Relaxed structures: Si0.28125Ge0.71875/Si0.90625Sn0.09375 on Ge(001)

Each layer is strained to the substrate's lattice, and an alloy is one quasirandom cell.

A superlattice of the two layers (Ge33Si60Sn3), relaxed in r2SCAN:
96
Lattice="7.9903 0 0 0 7.9903 0 0 0 32.9206" pbc="T T T"
Si 4.003 3.997 0.626
Ge 7.98 4 0.635
Ge 3.998 0.005 0.659
Si 7.987 0.003 0.668
Si 1.971 0.022 2.02
Si 6.018 0 2.011
Ge 2.023 3.975 2.021
Ge 5.965 4.001 2.03
Si 1.997 1.971 3.384
Ge 5.991 1.963 3.405
Ge 1.973 6.022 3.404
Ge 6.016 6.032 3.423
Ge 0.034 1.987 4.793
Ge 3.96 1.977 4.796
Si 0.007 6.003 4.804
Ge 3.987 6.012 4.812
Ge 0.007 4.026 6.181
Ge 3.989 3.997 6.208
Ge 0.034 7.959 6.22
Ge 3.96 7.987 6.249
Ge 1.988 4.011 7.628
Ge 6.003 4.006 7.62
Si 1.996 7.976 7.63
Ge 5.993 7.98 7.623
Ge 1.992 1.965 8.997
Ge 5.998 1.993 9.022
Ge 1.997 6.026 9.053
Ge 5.993 5.997 9.078
Ge 0.007 1.957 10.434
Ge 3.989 2.011 10.432
Si 0.011 6.03 10.439
Si 3.984 5.981 10.44
Ge 0.016 4.02 11.774
Si 3.981 4.024 11.78
Si 0.006 7.964 11.831
Ge 3.99 7.96 11.839
Ge 5.971 4.01 13.145
Si 1.967 0.009 13.198
Ge 2.022 3.979 13.194
Si 6.024 7.975 13.167
Si 1.996 1.968 14.548
Ge 5.995 1.975 14.523
Ge 1.97 6.017 14.593
Ge 6.023 6.013 14.574
Ge 0.017 1.996 15.941
Ge 3.979 1.982 15.939
Ge 4.004 5.999 15.98
Si 7.984 5.988 15.985
Si 4.008 0.003 17.331
Si 3.998 3.983 17.32
Si 7.989 4.007 17.318
Si 7.979 7.971 17.308
Si 2.001 3.987 18.636
Si 1.998 7.989 18.597
Si 5.99 3.989 18.655
Si 5.994 7.987 18.665
Si 2.004 1.965 19.94
Si 2 6.015 19.916
Si 5.988 1.995 19.994
Si 5.99 5.985 20.001
Si 0.027 1.973 21.269
Si 3.969 1.973 21.316
Si 0.05 6.003 21.276
Si 3.944 6.003 21.287
Si 0.14 3.977 22.536
Si 0.028 0.003 22.632
Si 3.851 4.004 22.584
Si 3.972 7.964 22.677
Sn 6.013 4.079 23.939
Si 6.019 7.91 23.937
Si 1.976 0.014 24.038
Si 1.969 3.974 24.03
Si 1.883 5.992 25.322
Si 1.988 1.993 25.44
Si 6.125 6.12 25.423
Sn 5.986 1.888 25.546
Si 0.038 6.025 26.813
Sn 3.976 6.015 26.812
Si 0.139 1.986 26.924
Si 3.845 1.986 26.935
Si 0.026 4.019 28.182
Si 0.057 7.983 28.227
Si 3.943 0.096 28.32
Si 3.969 3.909 28.292
Si 6.007 0.024 29.536
Si 6.018 3.978 29.539
Si 1.971 4.008 29.591
Si 1.984 7.987 29.635
Si 1.97 2.007 30.922
Si 6.02 1.997 30.89
Si 1.995 5.991 30.928
Si 5.993 6 30.86
Si 4.003 2.024 32.204
Si 7.982 1.973 32.243
Si 4.005 5.974 32.216
Si 7.979 6.025 32.22
